Relaxed point defects in Cu10Hg3Zn2Sn5S20 (C2)

Each is one defect in a periodic cell, named by the atoms that it adds and removes. Nearby atoms may have rearranged, and its site needn't be the most stable one. Unless it was free, the lattice is the bulk crystal's, which may come from another functional.

In in place of one Sn atom (Cu30Hg9InS60Sn14Zn6, charge -1), loosely relaxed in r2SCAN:
120
Lattice="6.1089 -8.263 -0.001 6.1089 8.263 -0.001 -0.2059 0 24.6154" pbc="T T T"
Hg 6.111 -5.509 0.001
Hg 6.112 0.004 0
Hg 6.112 5.511 0
S 4.086 -4.034 0.59
S 10.195 -1.281 0.589
S 4.087 1.473 0.599
Cu 8.524 2.799 1.241
Cu 8.527 -2.711 1.251
Cu 2.417 0.042 1.251
S 6.808 -6.904 2.029
S 6.807 -1.395 2.026
S 6.809 4.114 2.026
Sn 4.832 -2.736 2.523
Sn 10.942 0.013 2.521
Sn 4.833 2.772 2.531
S 8.97 -4.139 2.992
S 2.863 -1.386 2.991
S 8.968 1.363 2.974
Cu 7.26 -5.454 3.766
Cu 7.26 0.056 3.761
Cu 7.26 5.565 3.762
S 5.583 -4.046 4.439
S 5.582 1.459 4.446
S 5.581 6.968 4.44
Hg 9.643 2.758 5.037
Hg 9.644 -2.75 5.063
Hg 3.534 0.007 5.061
S 7.628 -1.267 5.605
S 1.521 1.489 5.614
S 7.629 4.239 5.605
Cu 6.015 -2.749 6.305
Cu 12.123 0.004 6.301
Cu 6.017 2.759 6.308
S 4.268 -1.442 7.017
S 10.378 1.323 6.997
S 4.267 4.063 7.02
Sn 2.291 -2.768 7.559
Sn 8.406 -0.009 7.556
Sn 2.284 2.744 7.573
S 6.488 -4.088 8.102
S 6.5 1.42 8.109
S 6.496 6.917 8.092
Cu 4.787 -5.51 8.75
Cu 4.779 0.008 8.747
Cu 4.777 5.514 8.747
S 9.079 -1.467 9.387
S 2.975 1.283 9.396
S 9.106 4.05 9.39
Zn 1.043 0.004 9.937
Zn 7.215 2.749 9.936
Zn 7.203 -2.79 9.964
S 5.309 -6.972 10.433
S 5.315 -1.449 10.445
S 5.33 4.059 10.451
Cu 3.559 -2.786 11.128
Cu 9.674 -0.035 11.122
Cu 3.552 2.727 11.119
S 7.938 -4.117 11.694
S 1.813 -1.368 11.694
S 7.927 1.375 11.707
In 6.009 -5.525 12.303
Sn 6.006 -0.024 12.302
Sn 6.008 5.501 12.303
S 4.073 -4.121 12.916
S 10.203 -1.372 12.919
S 4.086 1.37 12.902
Cu 8.457 -2.781 13.49
Cu 2.343 -0.032 13.498
Cu 8.461 2.729 13.5
S 6.702 -6.97 14.178
S 6.693 -1.447 14.166
S 6.677 4.061 14.162
Zn 4.809 -2.793 14.648
Zn 10.97 0.004 14.678
Zn 4.797 2.745 14.677
S 2.932 -1.47 15.227
S 9.035 1.28 15.217
S 2.904 4.044 15.219
Cu 7.227 -5.514 15.866
Cu 7.236 0.002 15.87
Cu 7.241 5.507 15.872
S 5.524 -4.087 16.509
S 5.512 1.419 16.504
S 5.519 6.918 16.519
Sn 9.72 -2.768 17.046
Sn 3.604 -0.008 17.05
Sn 9.726 2.747 17.036
S 7.74 -1.447 17.594
S 1.632 1.317 17.611
S 7.743 4.057 17.592
Cu 5.999 -2.748 18.314
Cu -0.107 0.005 18.318
Cu 5.998 2.759 18.312
S 4.381 -1.264 19.005
S 10.487 1.491 18.997
S 4.38 4.241 19.006
Hg 2.373 -2.754 19.553
Hg 8.485 0 19.555
Hg 2.375 2.75 19.576
S 6.428 -4.054 20.17
S 6.429 1.452 20.165
S 6.43 6.961 20.171
Cu 4.756 -5.461 20.851
Cu 4.757 0.05 20.854
Cu 4.757 5.557 20.855
S 3.041 -4.138 21.619
S 9.15 -1.385 21.621
S 3.044 1.363 21.638
Sn 7.177 -2.738 22.082
Sn 1.067 0.012 22.084
Sn 7.177 2.77 22.073
S 5.205 -6.908 22.583
S 5.203 -1.398 22.586
S 5.203 4.109 22.585
Cu 3.488 -2.707 23.365
Cu 9.599 0.047 23.365
Cu 3.49 2.803 23.375
S 7.923 -4.031 24.021
S 1.815 -1.277 24.021
S 7.923 1.478 24.011

In in place of one Sn atom (Cu30Hg9InS60Sn14Zn6, charge +1), loosely relaxed in r2SCAN:
120
Lattice="6.1089 -8.263 -0.001 6.1089 8.263 -0.001 -0.2059 0 24.6154" pbc="T T T"
S 4.123 -4.053 0.577
S 10.275 -1.216 0.556
S 4.108 1.468 0.55
Cu 8.578 -2.64 1.082
Cu 2.44 0.053 1.227
Cu 8.57 2.778 1.224
S 6.849 -1.426 1.955
S 6.866 4.114 1.983
S 6.895 -6.858 2.076
Sn 4.892 2.776 2.44
Sn 4.879 -2.752 2.482
Sn 11.015 0.064 2.489
S 9.076 -4.033 2.832
S 2.88 -1.41 2.963
S 9.017 1.36 2.979
Cu 7.392 -5.31 3.686
Cu 7.377 -0.051 3.69
Cu 7.339 5.487 3.752
S 5.69 1.371 4.283
S 5.613 -4.047 4.44
S 5.687 6.973 4.414
Hg 9.673 -2.626 4.91
Hg 3.641 -0.062 4.947
Hg 9.649 2.804 4.991
S 7.622 -1.282 5.612
S 2.284 2.124 5.587
S 7.548 4.197 5.638
Cu 5.933 2.649 6.148
Cu 5.958 -2.703 6.268
Cu 11.626 -0.335 6.392
S 3.804 3.463 6.418
S 4.203 -1.414 7.02
S 10.329 1.354 7.034
Sn 2.258 -2.793 7.556
Sn 8.331 0.026 7.551
In 1.969 2.713 8.045
S 6.409 1.441 8.079
S 6.499 6.967 8.145
S 6.313 -3.976 8.153
Cu 4.706 -5.497 8.804
Cu 4.748 -0.002 8.755
Cu 4.86 5.843 9.156
S 8.98 -1.456 9.398
S 9.009 4.057 9.437
S 2.969 1.2 9.561
Zn 7.131 2.738 9.926
Zn 7.081 -2.759 9.996
Zn 1.062 -0.032 10.068
S 5.286 -6.954 10.483
S 5.254 -1.41 10.504
S 5.241 4.063 10.454
Cu 9.634 -0.05 11.132
Cu 3.527 -2.786 11.162
Cu 3.511 2.741 11.202
S 7.873 -4.118 11.734
S 7.883 1.383 11.698
S 1.773 -1.417 11.786
Sn 5.971 -5.531 12.357
Sn 5.97 0.001 12.363
Sn 5.959 5.461 12.369
S 4.064 -4.133 12.936
S 10.169 -1.373 12.933
S 4.069 1.397 12.983
Cu 8.442 -2.773 13.534
Cu 2.341 -0.024 13.549
Cu 8.439 2.716 13.511
S 6.684 -6.954 14.191
S 6.681 -1.437 14.19
S 6.682 4.045 14.199
Zn 4.808 -2.765 14.713
Zn 10.914 -0.01 14.719
Zn 4.808 2.741 14.768
S 2.922 -1.471 15.249
S 9.028 1.293 15.233
S 2.92 4.053 15.246
Cu 7.248 -5.51 15.902
Cu 7.248 0.001 15.903
Cu 7.244 5.5 15.905
S 5.524 -4.094 16.509
S 5.528 1.408 16.546
S 5.523 6.926 16.517
Sn 9.718 -2.75 17.084
Sn 3.609 -0.007 17.085
Sn 9.719 2.756 17.072
S 7.741 -1.439 17.614
S 1.631 1.307 17.609
S 7.738 4.061 17.615
Cu 6.003 -2.748 18.309
Cu -0.104 0.003 18.329
Cu 6.004 2.761 18.344
S 4.386 -1.282 19.006
S 10.5 1.488 19.001
S 4.388 4.242 19.011
Hg 2.367 -2.741 19.587
Hg 8.485 0.025 19.575
Hg 2.373 2.768 19.575
S 6.432 -4.055 20.149
S 6.433 1.449 20.179
S 6.43 6.964 20.175
Cu 4.774 -5.465 20.849
Cu 4.777 0.023 20.85
Cu 4.768 5.551 20.857
S 3.06 -4.147 21.617
S 9.173 -1.38 21.609
S 3.067 1.353 21.594
Sn 7.191 -2.727 22.04
Sn 1.09 0.021 22.074
Sn 7.192 2.776 22.074
S 5.239 -6.887 22.585
S 5.209 -1.419 22.574
S 5.216 4.107 22.58
Cu 9.623 0.07 23.319
Cu 3.508 2.78 23.324
Cu 3.497 -2.727 23.36
S 7.959 -4.033 23.953
S 1.848 -1.268 24.012
S 7.948 1.473 24.002
Hg 5.968 -5.499 24.604
Hg 5.924 0.014 24.555
Hg 5.941 5.518 24.573

P in place of one S atom (Cu30Hg9PS59Sn15Zn6, charge +1), loosely relaxed in r2SCAN:
120
Lattice="6.1089 -8.263 -0.001 6.1089 8.263 -0.001 -0.2059 0 24.6154" pbc="T T T"
Hg 6 -0.06 0.011
Hg 6.101 5.521 0.006
Hg 6.062 -5.489 0.061
S 4.028 -4.013 0.611
S 4.024 1.472 0.593
S 10.171 -1.335 0.707
Cu 2.367 0.016 1.267
Cu 8.484 2.801 1.271
Cu 8.505 -2.632 1.528
S 6.773 4.129 2.033
S 6.787 -6.912 2.056
S 6.731 -1.338 2.086
Sn 4.797 2.785 2.533
Sn 4.785 -2.731 2.559
Sn 10.918 0.035 2.581
S 2.811 -1.385 3.009
S 8.936 1.38 3.006
S 8.944 -4.173 3.12
Cu 7.212 -5.486 3.8
Cu 7.226 0.093 3.807
Cu 7.22 5.557 3.777
S 5.561 -4.047 4.456
S 5.549 1.49 4.454
S 5.569 6.976 4.479
Hg 3.521 0.03 5.043
Hg 9.648 -2.711 5.116
Hg 9.625 2.779 5.056
S 7.609 -1.254 5.621
S 1.499 1.477 5.643
S 7.607 4.244 5.615
Cu 6.005 -2.743 6.303
Cu 12.113 0.005 6.329
Cu 6.002 2.768 6.315
S 4.264 -1.429 7.003
S 10.371 1.324 7.006
S 4.27 4.07 7.046
Sn 2.287 -2.746 7.539
Sn 8.392 0.016 7.549
Sn 2.285 2.758 7.557
S 6.488 -4.077 8.104
S 6.484 1.429 8.11
S 6.487 6.927 8.118
Cu 4.772 -5.491 8.716
Cu 4.765 0.016 8.719
Cu 4.77 5.528 8.748
S 9.095 -1.434 9.388
S 2.983 1.306 9.394
S 9.091 4.059 9.372
Zn 7.213 -2.739 9.896
Zn 1.103 -0.001 9.909
Zn 7.21 2.76 9.91
S 5.333 -6.944 10.414
S 5.33 -1.432 10.422
S 5.334 4.076 10.443
Cu 3.581 -2.77 11.078
Cu 9.693 -0.006 11.103
Cu 3.584 2.742 11.102
S 7.955 -4.105 11.665
S 1.845 -1.368 11.676
S 7.952 1.396 11.685
Sn 6.051 -5.518 12.242
Sn 6.045 -0.014 12.262
Sn 6.043 5.502 12.275
S 4.125 -4.14 12.846
S 10.245 -1.355 12.887
S 4.136 1.386 12.879
Cu 8.499 -2.756 13.447
Cu 2.399 -0.017 13.448
Cu 8.5 2.739 13.471
S 6.761 -6.929 14.1
S 6.734 -1.443 14.13
S 6.744 4.081 14.139
Zn 4.866 -2.791 14.598
Zn 10.993 0.041 14.621
Zn 4.878 2.749 14.632
S 3.001 -1.473 15.148
S 9.08 1.302 15.19
S 2.994 4.068 15.161
Cu 7.299 0.005 15.838
Cu 7.316 5.534 15.825
Cu 7.395 -5.555 15.856
S 5.589 -4.196 16.386
S 5.643 7.01 16.441
S 5.581 1.421 16.461
Sn 9.855 -2.669 16.91
Sn 3.695 -0.031 16.991
Sn 9.74 2.731 17.055
S 7.853 -1.413 17.564
S 1.699 1.221 17.555
S 7.798 4.109 17.563
Cu 5.946 -2.528 17.763
Cu 6.049 2.791 18.229
Cu -0.098 0.016 18.336
Hg 8.295 -4.925 18.886
S 4.426 -1.395 18.922
S 4.481 4.331 18.881
S 10.48 1.462 19.011
Hg 2.335 -2.782 19.64
Hg 8.483 -0.034 19.659
S 6.434 1.513 20.111
S 6.429 6.987 20.191
Cu 5.342 -0.318 20.646
P 6.832 -4.961 20.807
Cu 4.767 5.536 20.85
Cu 4.718 -5.667 21.024
S 3.05 -4.203 21.628
S 9.134 -1.453 21.668
S 2.291 2.014 21.658
Sn 7.131 2.742 22.12
Sn 7.241 -2.891 22.221
Sn 0.85 0.042 22.183
S 5.231 -1.491 22.522
S 5.149 4.09 22.59
S 11.053 1.207 22.819
Cu 3.466 -2.74 23.359
Cu 9.347 -0.112 23.512
Cu 3.378 2.932 23.532
S 1.837 -1.252 23.983
S 7.803 1.46 24.075
S 7.863 -3.929 24.321

P in place of one S atom (Cu30Hg9PS59Sn15Zn6, charge -1), relaxed in r2SCAN:
120
Lattice="6.1089 -8.263 -0.001 6.1089 8.263 -0.001 -0.2059 0 24.6154" pbc="T T T"
S 4.081 -4.038 0.595
S 10.191 -1.285 0.599
S 4.085 1.47 0.614
Cu 2.409 0.042 1.248
Cu 8.515 2.797 1.24
Cu 8.516 -2.705 1.253
S 6.8 -6.901 2.025
S 6.798 -1.388 2.029
S 6.801 4.115 2.03
Sn 4.83 -2.737 2.511
Sn 10.939 0.018 2.513
Sn 4.832 2.772 2.526
S 8.963 -4.142 2.995
S 2.853 -1.392 2.992
S 8.959 1.363 2.983
Cu 7.247 -5.456 3.755
Cu 7.247 0.055 3.759
Cu 7.246 5.561 3.757
S 5.575 -4.042 4.442
S 5.575 6.975 4.445
S 5.578 1.467 4.456
Hg 9.644 -2.743 5.028
Hg 3.535 0.01 5.023
Hg 9.64 2.767 5.013
S 7.623 -1.262 5.613
S 1.514 1.492 5.612
S 7.621 4.245 5.611
Cu 6.004 -2.738 6.295
Cu 12.114 0.015 6.297
Cu 6.006 2.771 6.307
S 4.258 -1.432 7.014
S 10.364 1.323 7.002
S 4.257 4.077 7.019
Sn 2.283 -2.757 7.55
Sn 8.392 0 7.551
Sn 2.281 2.752 7.552
S 6.477 -4.088 8.096
S 6.479 1.419 8.106
S 6.477 6.925 8.097
Cu 4.748 -5.485 8.723
Cu 4.754 0.016 8.74
Cu 4.756 5.524 8.743
S 9.067 -1.452 9.397
S 2.957 1.301 9.399
S 9.067 4.059 9.397
Zn 7.179 -2.771 9.922
Zn 1.066 -0.019 9.922
Zn 7.181 2.74 9.928
S 5.308 -6.943 10.416
S 5.316 -1.431 10.446
S 5.316 4.077 10.451
Cu 3.556 -2.77 11.121
Cu 9.668 -0.014 11.117
Cu 3.557 2.735 11.123
S 7.919 -4.119 11.692
S 1.809 -1.363 11.698
S 7.923 1.39 11.703
Sn 6.003 -5.531 12.292
Sn 6.01 -0.015 12.318
Sn 6.014 5.491 12.323
S 4.1 -4.125 12.897
S 10.215 -1.361 12.899
S 4.097 1.385 12.905
Cu 8.476 -2.762 13.494
Cu 2.356 -0.016 13.511
Cu 8.475 2.738 13.512
S 6.7 -6.93 14.143
S 6.709 -1.439 14.16
S 6.707 4.071 14.172
Zn 4.815 -2.757 14.7
Zn 10.952 -0.018 14.71
Zn 4.834 2.727 14.721
S 2.956 -1.464 15.206
S 9.065 1.296 15.224
S 2.945 4.054 15.191
Cu 7.279 -5.507 15.888
Cu 7.275 -0.006 15.887
Cu 7.276 5.518 15.896
S 5.537 -4.074 16.495
S 5.545 1.394 16.502
S 5.527 6.912 16.52
Sn 9.74 -2.789 17.074
Sn 3.532 0.053 17.082
Sn 9.745 2.761 17.073
P 1.496 1.31 17.541
S 7.76 -1.461 17.59
S 7.754 4.061 17.609
Cu 6.043 -2.777 18.341
Cu 5.989 2.763 18.307
Cu -0.078 -0.024 18.36
S 4.426 -1.275 18.978
S 10.476 1.47 19.012
S 4.395 4.25 19.03
Hg 2.398 2.573 19.383
Hg 2.409 -2.69 19.55
Hg 8.457 0.009 19.566
S 6.478 -4.082 20.187
S 6.411 1.457 20.171
S 6.416 6.93 20.211
Cu 4.777 -5.462 20.85
Cu 4.735 0.043 20.838
Cu 4.73 5.539 20.89
S 3.048 -4.143 21.61
S 9.135 -1.384 21.629
S 3.057 1.387 21.654
Sn 7.167 -2.752 22.066
Sn 1.093 0.03 22.069
Sn 7.18 2.779 22.067
S 5.203 -6.921 22.583
S 5.197 -1.4 22.584
S 5.196 4.096 22.611
Cu 3.483 -2.718 23.357
Cu 9.594 0.039 23.368
Cu 3.478 2.804 23.391
S 7.916 -4.02 24.031
S 1.817 -1.273 24.02
S 7.923 1.481 24.013
Hg 5.907 -5.507 24.582
Hg 5.905 0.005 24.583
Hg 5.918 5.524 24.594

P in place of one S atom (Cu60Hg18PS119Sn30Zn12, atomic moments summing to 0.9 μB), loosely relaxed in r2SCAN:
240
Lattice="-12.2178 -5.5087 0.0021 6.1089 -13.7717 -0.001 5.903 -2.7543 24.6143" pbc="T T T"
Hg -6.126 -16.522 0
Hg -6.129 -11.019 0.007
Hg -6.112 -5.499 0.001
Hg -0.003 -2.751 0.003
S -2.029 -12.306 0.607
S -8.144 -9.543 0.61
S 4.073 -9.54 0.593
S -2.036 -6.799 0.603
S -8.14 -4.035 0.608
S -2.034 -1.277 0.606
Cu -3.703 -13.745 1.241
Cu 2.405 -10.986 1.232
Cu -3.704 -8.238 1.242
Cu 2.402 -5.471 1.242
Cu -3.701 -2.725 1.24
Cu -9.812 -5.47 1.252
S -5.421 -17.925 2.029
S 0.693 -15.173 2.023
S -5.418 -12.425 2.027
S 0.687 -9.668 2.018
S -5.416 -6.913 2.026
S 0.691 -4.154 2.038
Sn -1.285 -16.502 2.527
Sn -7.401 -13.755 2.525
Sn 4.816 -13.746 2.526
Sn -1.287 -10.995 2.526
Sn -7.395 -8.24 2.532
Sn -1.288 -5.491 2.521
S -3.267 -15.162 2.997
S 2.836 -12.402 2.992
S -3.27 -9.658 2.997
S -9.379 -6.9 2.999
S 2.839 -6.9 2.994
S -3.268 -4.147 2.994
Cu -4.977 -16.488 3.766
Cu 1.133 -13.735 3.763
Cu -4.978 -10.983 3.764
Cu 1.13 -8.229 3.757
Cu -4.977 -5.472 3.764
Cu 1.132 -2.714 3.771
S -6.652 -15.073 4.44
S -0.541 -12.318 4.438
S -6.649 -9.565 4.442
S -0.542 -6.811 4.437
S -6.65 -4.055 4.439
S -0.544 -1.297 4.439
Hg -2.589 -13.757 5.033
Hg -8.698 -11.009 5.028
Hg 3.518 -11.003 5.032
Hg -2.587 -8.25 5.031
Hg -8.698 -5.496 5.031
Hg -2.588 -2.742 5.028
S -4.609 -17.795 5.625
S 1.5 -15.042 5.623
S -4.609 -12.287 5.625
S 1.496 -9.532 5.621
S -4.609 -6.779 5.625
S 1.501 -4.025 5.626
Cu -0.127 -16.524 6.295
Cu -6.236 -13.77 6.295
Cu 5.983 -13.769 6.294
Cu -0.127 -11.016 6.295
Cu -6.235 -8.26 6.296
Cu -0.127 -5.508 6.293
S -1.858 -15.206 7.018
S 4.25 -12.451 7.017
S -1.858 -9.698 7.018
S -7.966 -6.942 7.019
S 4.25 -6.943 7.017
S -1.858 -4.187 7.017
Sn 2.269 -8.258 7.549
Sn -3.838 -16.522 7.554
Sn 2.271 -13.768 7.553
Sn -3.838 -11.014 7.554
Sn -3.837 -5.503 7.552
Sn 2.272 -2.75 7.552
S 0.356 -17.859 8.107
S -5.753 -15.104 8.108
S 6.465 -15.106 8.105
S 0.356 -12.35 8.108
S -5.752 -9.595 8.109
S 0.355 -6.841 8.107
Cu -1.359 -13.761 8.74
Cu -7.469 -11.005 8.739
Cu 4.75 -11.007 8.738
Cu -1.36 -8.252 8.74
Cu -7.468 -5.498 8.741
Cu -1.359 -2.744 8.74
S -3.154 -17.98 9.397
S 2.955 -15.226 9.395
S -3.154 -12.472 9.397
S 2.953 -9.718 9.39
S -3.154 -6.961 9.396
S 2.955 -4.208 9.396
Zn 1.069 -16.538 9.92
Zn -5.039 -13.785 9.922
Zn 7.178 -13.785 9.918
Zn 1.068 -11.029 9.921
Zn -5.039 -8.273 9.921
Zn 1.069 -5.52 9.919
S 5.309 -12.452 10.449
S -0.8 -15.204 10.452
S -6.909 -12.449 10.45
S -0.801 -9.694 10.453
S -6.909 -6.941 10.453
S -0.801 -4.187 10.452
Cu -2.56 -16.548 11.114
Cu 3.549 -13.794 11.114
Cu -2.559 -11.039 11.114
Cu -8.669 -8.284 11.115
Cu 3.546 -8.282 11.105
Cu -2.56 -5.531 11.115
S 1.808 -17.896 11.702
S -4.302 -15.142 11.705
S 7.916 -15.142 11.7
S 1.806 -12.388 11.703
S -4.3 -9.632 11.702
S 1.807 -6.878 11.701
Sn -0.11 -13.783 12.312
Sn -6.217 -11.026 12.308
Sn 6.001 -11.033 12.311
Sn -0.107 -8.276 12.314
Sn -6.217 -5.519 12.314
Sn -0.109 -2.765 12.311
S -2.025 -17.893 12.91
S 4.083 -15.139 12.911
S -2.025 -12.383 12.912
S 4.078 -9.633 12.894
S -2.023 -6.875 12.912
S 4.085 -4.119 12.91
Cu 2.349 -16.551 13.501
Cu -3.758 -13.796 13.504
Cu 8.459 -13.798 13.5
Cu 2.348 -11.042 13.502
Cu -3.757 -8.286 13.5
Cu 2.348 -5.529 13.497
S 0.585 -15.212 14.162
S -5.525 -12.457 14.158
S 6.697 -12.459 14.165
S 0.583 -9.706 14.166
S -5.521 -6.951 14.161
S 0.582 -4.196 14.161
Zn -1.293 -16.542 14.701
Zn 4.82 -13.788 14.698
Zn -1.293 -11.037 14.703
Zn -7.4 -8.275 14.701
Zn 4.808 -8.274 14.672
Zn -1.294 -5.523 14.701
S 2.936 -17.979 15.221
S -3.173 -15.222 15.225
S 9.048 -15.231 15.213
S 2.934 -12.472 15.22
S -3.172 -9.713 15.222
S 2.931 -6.957 15.218
Cu 1.154 -19.284 15.874
Cu 7.255 -16.518 15.867
Cu 1.15 -13.772 15.878
Cu -4.955 -11.015 15.873
Cu 7.27 -11.029 15.892
Cu 1.153 -8.263 15.879
S -0.571 -17.877 16.495
S 5.541 -15.104 16.506
S -0.577 -12.36 16.509
S -6.682 -9.605 16.504
S 5.53 -9.604 16.467
S -0.572 -6.848 16.508
Sn -2.496 -19.279 17.065
Sn 3.626 -16.522 17.064
Sn -2.479 -13.79 17.087
Sn 3.619 -11.016 17.063
Sn -2.489 -8.261 17.072
Sn 3.602 -5.49 17.061
S 1.638 -15.219 17.595
S -4.455 -12.445 17.601
S 7.783 -12.439 17.629
S 1.643 -9.698 17.607
S -4.466 -6.943 17.603
S 1.624 -4.174 17.599
Cu -0.091 -16.546 18.313
Cu 6.041 -13.756 18.315
Cu -0.092 -11.016 18.324
Cu -6.198 -8.264 18.319
Cu 6.014 -8.25 18.297
Cu -0.096 -5.504 18.323
S -1.716 -20.566 18.984
S 4.387 -17.798 18.995
S -1.698 -15.079 18.99
S 4.37 -12.323 18.977
S -1.725 -9.543 18.994
S 4.381 -6.764 18.983
Hg 2.369 -19.264 19.59
Hg 8.479 -16.505 19.591
Hg 2.339 -13.774 19.59
Hg -3.729 -11.035 19.63
Hg 2.383 -8.25 19.596
Hg 8.305 -10.803 19.693
P 6.273 -9.559 20.096
S 0.324 -17.827 20.178
S 6.426 -15.064 20.177
S 0.304 -12.317 20.185
S -5.788 -9.565 20.173
S 0.323 -6.81 20.175
Cu -1.34 -19.254 20.839
Cu -1.377 -13.738 20.842
Cu -1.352 -8.226 20.848
Cu 4.759 -16.485 20.852
Cu 4.738 -10.998 20.854
Cu 4.766 -5.481 20.86
S 3.042 -15.167 21.624
S 9.185 -12.423 21.597
S 3.019 -9.671 21.634
S -3.065 -6.906 21.619
S 3.045 -4.152 21.617
S -3.081 -12.423 21.652
Sn 7.129 -8.299 22.025
Sn 1.056 -16.503 22.097
Sn 7.199 -13.732 22.074
Sn 1.033 -10.998 22.104
Sn -5.044 -8.251 22.09
Sn 1.064 -5.489 22.09
S -0.909 -20.683 22.584
S 5.194 -17.926 22.588
S -0.922 -15.166 22.587
S 5.202 -12.421 22.599
S -0.938 -9.655 22.597
S 5.2 -6.888 22.619
Cu 3.489 -19.252 23.368
Cu -2.639 -16.491 23.352
Cu 9.597 -16.494 23.363
Cu 3.491 -13.741 23.376
Cu -2.636 -10.984 23.381
Cu 3.497 -8.232 23.365
S 1.81 -17.818 24.009
S 7.917 -15.058 23.998
S 1.803 -12.313 24.012
S -4.298 -9.539 24.024
S 7.926 -9.526 24.01
S 1.811 -6.798 24.008
Hg 5.906 -16.518 24.609
Hg 5.929 -10.976 24.607

Ni in place of one Cu atom (Cu29Hg9NiS60Sn15Zn6, charge +1, atomic moments summing to 1.8 μB), loosely relaxed in r2SCAN:
120
Lattice="6.1089 -8.263 -0.001 6.1089 8.263 -0.001 -0.2059 0 24.6154" pbc="T T T"
S 4.095 -4.044 0.598
S 10.179 -1.287 0.586
S 4.14 1.476 0.575
Cu 8.521 -2.724 1.248
Cu 8.527 2.802 1.249
Ni 2.487 0.102 1.275
S 6.805 -6.981 2.003
S 6.817 -1.388 2.026
S 6.808 4.11 2.017
Sn 4.845 -2.73 2.502
Sn 10.898 -0.032 2.539
Sn 4.84 2.79 2.547
S 8.959 -4.154 2.984
S 2.822 -1.374 2.958
S 8.972 1.373 2.987
Cu 7.244 -5.499 3.719
Cu 7.245 5.564 3.745
Cu 7.264 0.053 3.759
S 5.58 -4.057 4.407
S 5.585 1.454 4.441
S 5.568 6.959 4.455
Hg 9.629 -2.752 5.041
Hg 3.531 0.026 5.055
Hg 9.639 2.76 5.051
S 7.62 -1.272 5.606
S 1.502 1.492 5.606
S 7.627 4.25 5.597
Cu 6.005 -2.77 6.281
Cu 12.112 0.008 6.298
Cu 6.01 2.769 6.287
S 4.267 -1.441 6.988
S 10.368 1.318 7.012
S 4.265 4.073 7.008
Sn 8.389 -0.006 7.549
Sn 2.279 -2.755 7.552
Sn 2.286 2.758 7.55
S 6.476 -4.095 8.095
S 6.479 1.418 8.09
S 6.478 6.926 8.098
Cu 4.757 -5.501 8.738
Cu 4.757 0.002 8.72
Cu 4.754 5.52 8.731
S 9.07 -1.453 9.393
S 2.965 1.298 9.385
S 9.07 4.056 9.388
Zn 7.183 -2.771 9.918
Zn 1.074 -0.014 9.92
Zn 7.181 2.739 9.917
S 5.312 -6.946 10.445
S 5.31 -1.437 10.436
S 5.311 4.074 10.442
Cu 3.553 -2.776 11.114
Cu 9.662 -0.021 11.117
Cu 3.553 2.732 11.111
S 7.921 -4.122 11.699
S 1.811 -1.366 11.7
S 7.92 1.389 11.7
Sn 6.005 -5.522 12.304
Sn 6.003 -0.011 12.298
Sn 6.006 5.496 12.303
S 4.09 -4.122 12.907
S 10.202 -1.369 12.909
S 4.09 1.387 12.906
Cu 8.461 -2.772 13.498
Cu 2.353 -0.018 13.5
Cu 8.462 2.737 13.5
S 6.697 -6.942 14.166
S 6.695 -1.432 14.16
S 6.697 4.077 14.165
Zn 4.826 -2.768 14.696
Zn 10.937 -0.015 14.697
Zn 4.826 2.742 14.694
S 2.935 -1.457 15.218
S 9.047 1.299 15.22
S 2.936 4.054 15.219
Cu 7.259 -5.507 15.885
Cu 7.257 0.003 15.878
Cu 7.254 5.513 15.883
S 5.534 -4.09 16.513
S 5.532 1.418 16.509
S 5.534 6.931 16.525
Sn 9.725 -2.753 17.058
Sn 3.617 0.001 17.056
Sn 9.727 2.757 17.06
S 7.745 -1.438 17.6
S 1.632 1.309 17.604
S 7.746 4.069 17.601
Cu 6.007 -2.744 18.322
Cu -0.103 0.002 18.347
Cu 6.007 2.76 18.319
S 4.388 -1.261 19
S 10.49 1.497 19.013
S 4.385 4.24 19.001
Hg 2.377 -2.739 19.562
Hg 8.483 0.005 19.576
Hg 2.363 2.774 19.563
S 6.421 -4.054 20.171
S 6.433 1.459 20.172
S 6.43 6.959 20.201
Cu 4.741 -5.446 20.87
Cu 4.768 0.039 20.859
Cu 4.759 5.537 20.859
S 3.036 -4.108 21.647
S 9.154 -1.396 21.622
S 3.051 1.363 21.606
Sn 7.181 -2.745 22.077
Sn 1.069 0.046 22.085
Sn 7.183 2.776 22.073
S 5.195 -6.901 22.59
S 5.199 -1.413 22.585
S 5.21 4.108 22.599
Cu 3.454 -2.681 23.407
Cu 9.598 0.039 23.36
Cu 3.486 2.783 23.353
S 7.931 -4.038 24.017
S 7.938 1.491 24.013
S 1.806 -1.231 24.095
Hg 5.907 -5.493 24.603
Hg 5.983 -0.029 24.572
Hg 5.89 5.515 24.608
